Relaxed surfaces of Cs7MgTe5F23 (P-1)

Miller indices refer to the conventional cell with roughly a = 16.0 Å, b = 10.4 Å, c = 4.2 Å, alpha = 89.8°, beta = 90.8°, gamma = 83.2°. A slab's termination, or an adsorbate's site, needn't be the most stable one. Unless it was free, the lattice is the bulk crystal's, which may come from another functional.

A (210) slab (14 Cs, 46 F, 2 Mg and 10 Te atoms), relaxed in r2SCAN+rVV10 with the first 33 atoms held:
72
Lattice="4.3975 0 0 0.6708 25.2521 0 0 0 30.7653" pbc="T T F"
F 0.465 17.41 12.696
F 0.694 23.935 12.827
F 1.317 14.53 13.038
F 0.213 7.573 13.108
F 3.344 3.147 13.442
F 0.478 11.632 13.435
Cs 2.684 19.261 13.654
Te 0.338 9.537 13.814
Cs 2.239 0.355 13.853
Te 0.487 16.012 14.329
Cs 2.46 6.416 14.804
Te 0.636 22.487 14.843
Cs 2.687 12.762 15.003
F 1.356 3.624 15.215
F 4.893 20.391 15.222
F 0.761 24.451 15.549
F 4.053 17.493 15.619
F 0.279 8.088 15.83
F 0.508 14.613 15.961
F 0.468 11.233 16.386
F 4.537 5.495 16.772
Te 0.422 3.489 16.935
F 0.702 22.279 16.856
F 1.409 1.801 17.172
F 2.061 4.172 17.56
Mg 0.273 7.389 17.636
F 2.472 7.389 17.636
Cs 2.672 15.829 17.596
Cs 2.807 20.015 17.636
F 2.882 10.605 17.711
Cs 2.942 24.2 17.675
F 3.534 12.976 18.099
Te 4.521 11.288 18.337
Cs 2.913 24.147 8.262
Te 0.697 13.764 8.563
F 2.055 21.183 8.693
F 0.57 15.782 8.802
F 0.469 11.787 9.097
F 0.044 0.14 9.288
F 0.683 4.396 10.247
F 5 22.872 10.179
Te 1.001 20.899 10.333
F 4.388 13.908 10.386
F 2.022 19.229 10.593
F 3.024 3.132 10.921
Cs 2.663 16.298 10.878
Cs 2.087 7.219 10.957
F 2.554 21.619 11.1
Mg 0.769 24.747 11.069
F 2.883 24.757 11.087
Cs 2.508 11.848 11.263
F 0.28 9.663 11.77
F 0.184 1.402 11.867
Te 0.148 3.481 11.933
F 3.764 5.269 12.209
F 4.926 20.828 12.262
F 0.446 9.298 18.459
F 4.851 18.122 18.77
F 0.103 3.478 18.883
F 0.013 0.277 19.219
F 0.28 6.797 19.435
F 4.774 15.762 19.721
F 1.734 22.327 19.722
F 3.594 11.035 20.057
Cs 2.337 2.088 20.4
Cs 2.495 8.13 20.402
Te 1.097 17.474 20.514
F 1.623 19.466 20.594
Te 1.185 24.198 20.902
Cs 3.752 21.242 21.646
F 0.09 0.623 21.992
F 1.589 23.033 22.567

A (010) slab (7 Cs, 23 F, 1 Mg and 5 Te atoms), relaxed in r2SCAN+rVV10 with the first 12 atoms held:
36
Lattice="4.3975 0 0 0.1842 16.1357 0 0 0 26.6127" pbc="T T F"
F 0.324 6.436 11.53
F 0.455 12.944 12.167
F 0.252 0.938 12.503
F 0.463 8.692 13.116
Te 0.522 11.175 13.149
Mg 0.457 6.812 13.577
F 2.656 6.812 13.577
Cs 2.748 14.88 13.577
Te 0.392 2.449 14.004
F 0.451 4.931 14.037
F 0.662 12.686 14.65
F 0.459 0.68 14.986
Te 0.6 15.195 8.136
F 0.401 13.129 8.243
F 0.287 1.01 8.66
F 1.661 3.927 8.826
F 1.639 6.616 9.155
F 4.141 15.005 9.894
Te 0.674 5.115 9.987
Cs 2.594 12.434 9.987
Cs 2.492 1.582 10.549
F 2.273 5.022 10.978
F 0.375 10.628 11.138
F 0.292 3.558 11.161
Cs 2.631 8.523 11.22
F 0.532 7.191 15.602
Cs 2.667 4.963 15.894
F 0.513 2.956 16.043
F 0.663 10.09 15.976
F 3.033 8.708 16.164
Cs 2.835 12.083 16.482
F 2.806 14.851 16.854
Te 0.241 8.513 17.119
Cs 0.423 0.183 17.632
F 3.591 7.092 17.98
F 3.76 9.796 18.313

A (010) slab (7 Cs, 23 F, 1 Mg and 5 Te atoms), relaxed in r2SCAN+rVV10 with the first 17 atoms held:
36
Lattice="4.3975 0 0 0.1842 16.1357 0 0 0 28.3548" pbc="T T F"
F 3.994 15.089 12.097
Cs 2.441 1.576 12.421
F 2.246 5.032 12.639
F 0.262 3.585 12.882
Cs 2.645 8.576 12.9
F 0.397 10.629 12.877
F 0.324 6.436 13.272
F 0.455 12.944 13.909
F 0.252 0.938 14.245
F 0.463 8.692 14.858
Te 0.522 11.175 14.891
Mg 0.457 6.812 15.319
F 2.656 6.812 15.319
Cs 2.748 14.88 15.319
Te 0.392 2.449 15.746
F 0.451 4.931 15.779
F 0.662 12.686 16.392
F 0.623 15.975 8.047
Cs 2.419 1.786 8.379
F 0.202 13.314 9.817
Te 0.204 15.391 10.047
F 0.13 1.454 10.31
F 1.598 3.992 10.462
F 1.54 6.663 10.869
Cs 2.425 12.663 11.633
Te 0.612 5.14 11.725
F 0.435 0.658 16.69
F 0.518 7.205 17.352
F 0.51 2.999 17.715
Cs 2.669 4.879 17.668
F 0.694 10.095 17.727
F 3.046 8.761 17.889
Cs 2.847 11.946 18.147
Te 0.233 8.495 18.868
F 3.525 7.133 19.708
F 3.774 9.829 20.036

A (010) slab (14 Cs, 46 F, 2 Mg and 10 Te atoms), relaxed in r2SCAN+rVV10 with the first 44 atoms held:
72
Lattice="4.3975 0 0 0.1842 16.1357 0 0 0 36.9634" pbc="T T F"
F 0.252 0.938 12.503
F 0.463 8.692 13.116
Te 0.522 11.175 13.149
Mg 0.457 6.812 13.577
F 2.656 6.812 13.577
Cs 2.748 14.88 13.577
Te 0.392 2.449 14.004
F 0.451 4.931 14.037
F 0.662 12.686 14.65
F 0.459 0.68 14.986
F 0.59 7.188 15.624
F 0.517 2.995 16.018
Cs 2.667 5.047 15.995
F 0.652 10.038 16.013
F 3.066 8.592 16.257
Cs 2.871 12.048 16.474
F 1.502 14.67 16.799
Cs 2.699 1.108 17.031
Te 0.308 8.47 17.175
F 3.771 6.983 18.049
F 3.718 9.631 18.423
F 0.692 12.322 18.541
Te 0.671 14.461 18.752
F 0.465 0.465 18.963
F 1.837 3.155 19.081
F 1.784 5.803 19.455
Te 0.849 4.316 20.329
Cs 2.856 11.678 20.473
F 4.238 14.252 20.705
Cs 2.684 0.739 21.03
F 2.489 4.195 21.247
F 0.506 2.748 21.491
Cs 2.888 7.739 21.509
F 0.64 9.791 21.486
F 0.567 5.598 21.88
F 0.698 12.106 22.518
F 0.496 0.101 22.854
F 0.707 7.855 23.467
Te 0.765 10.338 23.5
Mg 0.7 5.975 23.927
F 2.899 5.975 23.927
Cs 2.991 14.042 23.927
Te 0.636 1.611 24.355
F 0.694 4.094 24.387
Te 0.6 15.188 8.134
F 0.402 13.125 8.244
F 0.289 1.007 8.657
F 1.646 3.934 8.844
F 1.657 6.615 9.184
F 4.142 15.004 9.893
Te 0.682 5.124 10.02
Cs 2.598 12.418 9.984
Cs 2.495 1.581 10.534
F 2.285 5.01 11
F 0.383 10.623 11.132
F 0.295 3.557 11.181
Cs 2.639 8.534 11.235
F 0.355 6.447 11.572
F 0.454 12.946 12.145
F 0.87 11.848 25.045
F 0.872 15.942 25.264
F 0.77 6.343 25.951
Cs 2.909 4.127 26.248
F 0.882 9.239 26.327
F 0.76 2.08 26.393
F 3.26 7.844 26.512
Cs 3.05 11.245 26.842
F 3.043 14.013 27.203
Te 0.468 7.666 27.471
Cs 0.846 15.476 27.943
F 3.825 6.235 28.331
F 3.977 8.942 28.661
